Relaxed surfaces of La2Pt4Ga3 (Cmce)

Miller indices refer to the conventional cell with roughly a = 5.8 Å, b = 15.8 Å, c = 7.6 Å. A slab's termination, or an adsorbate's site, needn't be the most stable one. Unless it was free, the lattice is the bulk crystal's, which may come from another functional.

A (010) slab (12 Ga, 8 La and 16 Pt atoms), relaxed in r2SCAN with the first 16 atoms held:
36
Lattice="5.7486 0 0 0 7.5479 0 0 0 30.779" pbc="T T F"
Ga 1.437 5.661 12.447
Ga 4.311 5.661 12.447
Ga 1.437 1.887 13.124
Ga 4.311 1.887 13.124
Pt 2.874 3.948 13.847
Pt 0 7.374 13.847
La 0 4.455 15.03
La 2.874 6.867 15.03
Pt 1.437 1.887 15.749
Pt 4.311 1.887 15.749
Ga 0 0 16.75
Ga 2.874 3.774 16.75
Pt 1.437 5.661 17.751
Pt 4.311 5.661 17.751
La 2.874 0.681 18.47
La 0 3.093 18.47
Pt 1.437 1.887 8.222
Pt 4.311 1.887 8.222
Ga 0 3.905 8.797
Ga 2.874 7.417 8.797
Pt 1.437 5.661 9.923
Pt 4.311 5.661 9.923
La 0 0.633 10.415
La 2.874 3.141 10.415
Pt 2.874 0.181 11.806
Pt 0 3.593 11.806
Pt 0 0.165 19.701
Pt 2.874 3.609 19.701
Ga 1.437 5.661 20.385
Ga 4.311 5.661 20.385
Ga 1.437 1.887 21.093
Ga 4.311 1.887 21.093
Pt 0 3.955 21.746
Pt 2.874 7.367 21.746
La 2.874 4.193 22.756
La 0 7.129 22.756

A (010) slab (12 Ga, 8 La and 16 Pt atoms), relaxed in r2SCAN with the first 18 atoms held:
36
Lattice="5.7486 0 0 0 7.5479 0 0 0 31.4978" pbc="T T F"
Pt 0 0.174 12.443
Pt 2.874 3.6 12.443
Ga 1.437 5.661 13.165
Ga 4.311 5.661 13.165
Ga 1.437 1.887 13.843
Ga 4.311 1.887 13.843
Pt 0 3.948 14.566
Pt 2.874 7.374 14.566
La 2.874 4.455 15.749
La 0 6.867 15.749
Pt 1.437 1.887 16.468
Pt 4.311 1.887 16.468
Ga 2.874 0 17.469
Ga 0 3.774 17.469
Pt 1.437 5.661 18.47
Pt 4.311 5.661 18.47
La 0 0.681 19.188
La 2.874 3.093 19.188
La 2.874 6.719 8.105
Pt 1.475 1.647 8.777
Pt 4.273 1.647 8.777
Ga 2.874 3.646 9.638
Ga 0 7.451 9.763
Pt 1.466 5.59 10.534
Pt 4.282 5.59 10.534
La 0 3.08 11.12
La 2.874 0.643 11.338
Pt 2.874 0.163 20.234
Pt 0 3.57 20.359
Ga 1.524 5.668 21.099
Ga 4.224 5.668 21.099
Ga 1.501 1.695 21.879
Ga 4.248 1.695 21.879
Pt 2.874 3.796 22.239
Pt 0 7.281 22.205
La 0 4.145 23.29

A (041) slab (36 Ga, 24 La and 48 Pt atoms), relaxed in r2SCAN:
108
Lattice="5.7486 0 0 0 34.1029 0 0 0 26.1693" pbc="T T F"
La 0 9.423 7.88
La 2.874 26.563 7.983
Ga 2.874 30.553 8.101
Ga 1.486 6.727 8.242
Ga 4.263 6.727 8.242
Ga 1.418 23.795 8.389
Ga 4.33 23.795 8.389
Pt 2.874 8.942 8.738
Pt 0 25.989 8.888
La 2.874 12.483 8.953
La 0 29.301 8.994
Pt 2.874 4.61 9.123
Pt 0 21.656 9.256
Ga 2.874 16.919 9.499
Pt 1.376 14.85 9.574
Pt 4.372 14.85 9.574
Ga 0 33.981 9.579
Pt 1.447 2.034 9.727
Pt 4.301 2.034 9.727
Pt 1.386 31.815 9.689
Pt 4.363 31.815 9.689
Pt 1.432 19.044 9.87
Pt 4.317 19.044 9.87
La 0 4.657 10.062
Pt 0 12.213 10.084
La 2.874 21.651 10.182
Pt 2.874 29.156 10.345
Pt 0 7.871 10.389
Pt 2.874 24.849 10.544
Ga 1.436 10.109 10.609
Ga 4.313 10.109 10.609
Ga 1.444 27.059 10.797
Ga 4.305 27.059 10.797
La 2.874 6.861 11.153
La 2.874 33.858 11.227
La 0 16.774 11.312
La 0 23.85 11.272
Ga 2.874 3.315 11.442
Ga 0 20.322 11.595
Ga 1.493 13.682 11.792
Ga 4.256 13.682 11.792
Ga 1.405 30.682 11.947
Ga 4.343 30.682 11.947
Pt 2.874 11.531 12.222
Pt 0 32.886 12.309
La 0 1.923 12.435
Pt 0 28.53 12.398
Pt 2.874 15.827 12.516
La 2.874 18.934 12.603
Pt 1.407 8.852 12.913
Pt 4.342 8.852 12.913
Pt 1.407 4.577 13.068
Pt 4.342 4.577 13.068
Ga 0 6.719 13.101
Ga 2.874 23.697 13.068
Pt 1.468 25.839 13.101
Pt 4.281 25.839 13.101
Pt 1.468 21.564 13.256
Pt 4.281 21.564 13.256
La 0 11.482 13.566
Pt 0 14.589 13.653
La 2.874 28.493 13.735
Pt 2.874 1.886 13.772
Pt 0 18.885 13.947
Pt 2.874 31.633 13.861
Ga 1.469 33.837 14.223
Ga 4.279 33.837 14.223
Ga 1.381 16.734 14.377
Ga 4.367 16.734 14.377
Ga 2.874 10.094 14.575
Ga 0 27.101 14.727
La 2.874 6.566 14.897
La 2.874 13.642 14.857
La 0 30.661 14.943
La 0 23.555 15.017
Ga 1.43 3.357 15.373
Ga 4.318 3.357 15.373
Pt 0 5.567 15.625
Ga 1.438 20.307 15.56
Ga 4.31 20.307 15.56
Pt 0 1.26 15.824
Pt 2.874 22.545 15.78
La 0 8.765 15.987
Pt 2.874 18.203 16.086
La 2.874 25.759 16.108
Pt 1.442 11.372 16.3
Pt 4.306 11.372 16.3
Pt 1.427 28.382 16.442
Pt 4.322 28.382 16.442
Pt 1.489 32.704 16.48
Pt 4.26 32.704 16.48
Pt 1.498 15.566 16.595
Pt 4.251 15.566 16.595
Ga 2.874 30.538 16.591
Ga 0 13.497 16.67
Pt 2.874 8.76 16.913
Pt 0 25.806 17.047
La 2.874 1.115 17.175
La 0 17.933 17.216
Pt 2.874 4.427 17.281
Pt 0 21.474 17.431
Ga 1.456 6.621 17.781
Ga 4.293 6.621 17.781
Ga 1.389 23.689 17.927
Ga 4.36 23.689 17.927
Ga 0 33.966 18.068
La 0 3.854 18.187
La 2.874 20.993 18.289

A (101) slab (30 Ga, 20 La and 40 Pt atoms), relaxed in r2SCAN:
90
Lattice="9.4878 0 0 0 15.8578 0 0 0 25.6114" pbc="T T F"
La 6.229 2.013 7.855
Ga 9.023 3.765 7.948
Ga 4.28 12.092 7.948
La 1.485 13.845 7.855
Ga 4.121 4.41 8.166
Ga 8.865 11.448 8.166
Pt 1.671 5.153 8.331
Ga 1.766 7.937 8.251
Ga 6.51 7.921 8.251
Pt 6.415 10.705 8.331
Pt 8.882 1.212 8.384
Pt 6.633 5.067 8.427
Pt 4.177 6.917 8.372
Pt 8.921 8.941 8.372
Pt 1.889 10.791 8.427
Pt 4.138 14.646 8.384
La 2.156 1.818 8.531
La 6.9 14.039 8.531
La 8.903 6.229 9.974
La 4.159 9.629 9.974
Ga 4.638 0.197 10.43
Pt 4.596 2.864 10.359
Pt 9.34 12.993 10.359
Ga 9.381 15.661 10.43
Pt 7.08 0.957 10.529
Ga 7.141 3.576 10.505
Ga 2.397 12.281 10.505
Pt 2.336 14.901 10.529
Ga 2.408 4.294 10.552
Pt 2.317 6.943 10.593
Pt 7.061 8.915 10.593
Ga 7.152 11.564 10.552
Pt 0.184 2.957 10.672
Pt 4.928 12.901 10.672
La 5.246 6.185 10.977
La 0.502 9.673 10.977
La 2.422 1.729 12.418
La 7.166 14.128 12.418
Pt 7.61 4.965 12.633
Pt 2.866 10.893 12.633
Pt 5.374 0.947 12.806
Ga 5.374 3.558 12.806
Ga 0.63 4.396 12.806
Pt 0.63 6.986 12.806
Ga 3.002 7.929 12.806
Ga 7.746 7.929 12.806
Pt 5.374 8.872 12.806
Ga 5.374 11.462 12.806
Ga 0.63 12.3 12.806
Pt 0.63 14.911 12.806
Pt 3.138 4.965 12.978
Pt 7.882 10.893 12.978
La 8.327 1.729 13.193
La 3.583 14.128 13.193
La 5.502 6.185 14.635
La 0.758 9.673 14.635
Pt 1.076 2.957 14.939
Pt 5.82 12.901 14.939
Pt 8.431 6.943 15.019
Pt 3.687 8.915 15.019
Pt 3.669 0.957 15.082
Ga 3.607 3.576 15.107
Ga 8.341 4.294 15.059
Ga 3.597 11.564 15.059
Ga 8.351 12.281 15.107
Pt 8.413 14.901 15.082
Ga 6.111 0.197 15.182
Ga 1.367 15.661 15.182
Pt 6.153 2.864 15.253
Pt 1.409 12.993 15.253
La 1.845 6.229 15.637
La 6.589 9.629 15.637
La 8.593 1.818 17.08
La 3.849 14.039 17.08
Pt 1.867 1.212 17.228
Pt 4.116 5.067 17.184
Pt 6.572 6.917 17.239
Pt 1.828 8.941 17.239
Pt 8.859 10.791 17.184
Pt 6.611 14.646 17.228
Pt 9.078 5.153 17.281
Pt 4.334 10.705 17.281
Ga 6.627 4.41 17.446
Ga 4.239 7.921 17.36
Ga 8.983 7.937 17.36
Ga 1.883 11.448 17.446
Ga 1.725 3.765 17.663
Ga 6.469 12.092 17.663
La 4.52 2.013 17.757
La 9.264 13.845 17.757

A (021) slab (24 Ga, 16 La and 32 Pt atoms), relaxed in r2SCAN:
72
Lattice="11.3181 0 0 2.9198 11.1203 0 0 0 26.5738" pbc="T T F"
Ga 14.215 11.117 8.263
Pt 2.176 1.047 8.747
Pt 4.327 9.135 8.721
Pt 2.834 3.79 8.813
Pt 3.553 6.398 8.789
Ga 7.899 2.429 8.916
Ga 8.566 5.151 8.863
Pt 6.742 7.165 8.942
Ga 9.362 7.994 8.872
Ga 10.117 10.637 8.931
Pt 5.345 1.566 8.958
La 11.252 3.175 9.191
La 12.661 8.351 9.205
Pt 9.378 0.525 9.843
La 5.574 4.486 9.781
La 7.068 10.028 9.751
Pt 10.653 6.1 10.086
Ga 3.36 2.11 10.664
Ga 4.731 7.648 10.668
Pt 8.355 3.773 11.202
Pt 9.807 9.291 11.231
La 2.278 5.308 11.287
La 3.826 10.914 11.26
La 6.559 1.25 11.573
La 7.978 6.821 11.583
Ga 9.954 1.873 12.043
Ga 12.146 10.172 12.031
Ga 10.66 4.563 12.185
Ga 11.426 7.444 12.17
Pt 2.563 8.251 12.379
Pt 1.092 2.669 12.495
Pt 4.872 6.109 12.636
Pt 5.631 8.945 12.634
Pt 3.409 0.584 12.678
Pt 4.136 3.398 12.676
Ga 6.499 4.229 13.292
Ga 7.948 9.808 13.282
Pt 8.118 2.333 13.895
Pt 8.816 5.092 13.94
Pt 9.575 7.928 13.938
Pt 10.311 10.64 13.898
Pt 10.436 0.248 14.079
Pt 11.884 5.786 14.195
Ga 3.021 6.593 14.404
Ga 3.787 9.474 14.389
Ga 1.573 1.044 14.531
Ga 2.301 3.865 14.543
La 4.968 1.667 15.001
La 6.469 7.217 14.991
La 10.621 3.123 15.314
Pt 4.64 4.747 15.343
La 12.169 8.729 15.286
Pt 6.092 10.264 15.372
Ga 8.167 0.806 15.91
Ga 9.716 6.389 15.905
Pt 3.794 7.937 16.488
Pt 2.15 2.392 16.731
La 7.379 4.009 16.822
La 8.873 9.552 16.792
La 1.786 5.687 17.369
La 3.195 10.862 17.382
Pt 6.182 1.351 17.616
Ga 4.33 3.4 17.643
Pt 7.705 6.873 17.632
Ga 3.629 0.487 17.658
Ga 5.085 6.043 17.702
Ga 5.881 8.886 17.711
Pt 9.351 1.87 17.827
Pt 10.894 7.639 17.785
Pt 11.613 10.247 17.761
Pt 10.12 4.902 17.853
Ga 11.55 2.92 18.311

A (131) slab (18 Ga, 12 La and 24 Pt atoms), relaxed in r2SCAN:
54
Lattice="9.4878 0 0 -4.2632 10.4845 0 0 0 25.8344" pbc="T T F"
Ga 6.21 3.906 8.016
La 1.758 1.679 8.335
Pt -0.797 3.6 8.278
Pt 3.729 3.76 8.309
Ga 1.506 4.861 8.665
Pt 4.41 0.837 9.096
La 7.303 0.997 9.164
Pt 3.155 8.468 9.192
Ga 0.691 8.876 9.221
La -1.417 6.246 9.473
Ga 5.457 9.182 9.511
Pt -1.635 9.465 9.89
La 4.358 5.978 10.285
Ga 4.819 2.908 10.353
Pt 1.365 6.722 10.441
Ga -0.103 3.248 10.615
Pt 0.386 0.806 11.09
Pt 2.408 3.772 11.153
Pt 6.916 3.992 11.156
Ga 2.905 1.206 11.487
Pt -3.269 8.16 11.775
Pt 5.478 0.82 11.851
La 3.334 9.099 12.085
Pt -0.141 5.259 12.256
Ga 7.772 1.778 12.378
La -0.315 8.523 12.432
Ga 2.222 5.984 12.917
Ga 6.966 5.984 12.917
La 4.76 3.446 13.402
Ga -3.328 10.191 13.456
Pt 4.585 6.71 13.578
La 1.111 2.87 13.75
Pt 3.23 0.665 13.983
Pt 7.714 3.809 14.059
Ga 5.803 0.278 14.347
Pt 8.321 0.679 14.744
Pt -2.471 7.977 14.678
Pt 2.036 8.197 14.682
Ga 4.548 8.721 15.219
Pt 3.079 5.247 15.393
La 0.087 5.991 15.549
Ga -0.374 9.061 15.482
Pt 6.08 2.504 15.945
Ga -1.012 2.787 16.323
La 5.862 5.723 16.362
Ga 3.754 3.093 16.613
Pt 1.29 3.501 16.642
La 1.405 0.487 16.671
Pt 4.298 0.648 16.738
Ga 2.939 7.108 17.169
Pt 0.715 8.209 17.525
La 2.687 10.29 17.5
Pt 5.241 8.369 17.556
Ga -1.766 8.063 17.819

A (150) slab (24 Ga, 16 La and 32 Pt atoms), relaxed in r2SCAN:
72
Lattice="7.5479 0 0 0 16.4137 0 0 0 25.9528" pbc="T T F"
Ga 5.843 1.956 7.782
La 6.891 6.746 8.076
Pt 0.044 0.227 8.265
Pt 1.635 8.329 8.313
Ga 7.538 10.196 8.275
La 0.232 13.709 8.288
Ga 1.8 2.029 8.476
Pt 5.687 11.876 8.54
Pt 7.396 3.769 8.672
Ga 5.237 15.842 8.707
Pt 3.671 13.961 9.284
La 4.451 4.243 9.39
La 3.168 10.883 9.366
Pt 1.886 5.835 9.486
Ga 3.749 7.583 9.648
Pt 3.943 1.348 9.742
Pt 5.666 9.254 9.712
Ga 2.081 15.928 9.66
Ga 5.674 13.137 10.649
Pt 0.275 11.514 10.661
La 6.853 1.647 10.842
Pt 1.896 3.342 10.798
Ga 7.536 5.027 11.014
Pt 5.711 6.77 11.068
La 0.699 8.41 11.076
Ga 1.97 13.388 11.078
Pt 7.446 14.986 11.145
Ga 5.734 10.563 11.944
Pt 1.879 0.755 12.046
Pt 3.668 8.971 12.019
La 4.482 15.602 12.069
Ga 3.826 2.493 12.233
La 3.175 5.855 12.459
Ga 1.975 10.894 12.546
Pt 4 12.521 12.51
Pt 5.684 4.268 12.562
Pt 0.226 6.409 13.442
Ga 5.749 8.037 13.407
Pt 1.91 14.662 13.391
La 6.949 13.075 13.494
Ga 0.052 0.024 13.72
Pt 5.653 1.761 13.907
La 0.708 3.328 13.884
Pt 7.442 9.959 13.934
Ga 1.96 8.368 14.009
Pt 3.672 3.945 14.808
Ga 5.744 5.543 14.875
La 4.473 10.52 14.876
Pt 1.937 12.16 14.884
Ga 3.762 13.903 14.939
La 3.079 0.87 15.111
Pt 5.67 15.589 15.155
Ga 1.9 5.794 15.304
Pt 4.049 7.417 15.292
Pt 0.169 1.169 16.211
Pt 1.893 9.677 16.241
Ga 5.855 3.002 16.293
Ga 7.523 11.347 16.304
Pt 5.66 13.096 16.467
La 6.942 8.048 16.586
La 0.677 14.687 16.563
Pt 7.445 4.969 16.669
Ga 1.463 3.088 17.246
Pt 3.622 15.162 17.281
Pt 1.913 7.055 17.412
Ga 5.574 0.488 17.477
Pt 5.409 10.602 17.639
Pt 3.818 2.29 17.688
La 4.006 5.221 17.664
Ga 3.764 8.735 17.678
La 3.117 12.185 17.877
Ga 2.069 0.561 18.171

A (111) slab (18 Ga, 12 La and 24 Pt atoms), relaxed in r2SCAN:
54
Lattice="8.4338 0 0 -1.9592 9.2833 0 0 0 28.6621" pbc="T T F"
La 3.922 0.478 7.972
Ga 4.259 7.43 8.429
Pt 1.778 7.128 8.493
La 2.518 4.468 8.608
Ga 5.571 3.088 8.833
Pt 5.736 5.571 9.212
Pt 6.589 0.762 9.313
Pt -0.45 3.582 9.689
Ga -0.246 6.168 9.74
Ga 0.983 1.552 9.926
Pt 0.348 8.673 10.27
Pt 3.557 2.15 10.504
Pt 2.855 6.504 11.015
Ga 2.838 9.13 10.961
Ga 4.522 4.542 11.127
La 5.804 7.949 11.139
Pt 7.012 5.245 11.89
La 6.798 2.194 12.048
La 1.574 3.997 12.187
Pt 1.415 0.977 12.453
La 0.649 7.501 12.997
Ga 3.877 1.493 13.085
Ga 3.621 6.232 13.402
Pt 3.722 8.852 13.403
Pt 4.729 3.906 13.638
Pt 6.059 6.776 14.054
Ga 0 0 14.331
Ga -0.98 4.642 14.331
Pt 0.415 2.507 14.608
Pt 1.745 5.377 15.024
Pt 2.753 0.431 15.259
Ga 2.853 3.052 15.26
Ga 2.598 7.79 15.577
La 5.825 1.782 15.665
Pt 5.059 8.307 16.209
La 4.9 5.287 16.475
La -0.324 7.089 16.615
Pt -0.538 4.039 16.772
La 0.671 1.335 17.524
Ga 1.953 4.741 17.535
Pt 3.62 2.779 17.647
Ga 3.636 0.154 17.701
Pt 2.918 7.134 18.158
Pt 6.126 0.61 18.392
Ga 5.492 7.731 18.736
Ga 6.72 3.115 18.922
Pt 6.924 5.701 18.973
Pt -0.114 8.522 19.349
Pt 0.739 3.712 19.451
Ga 0.904 6.195 19.829
La 3.957 4.815 20.054
Ga 2.215 1.853 20.233
Pt 4.697 2.155 20.169
La 2.553 8.806 20.69
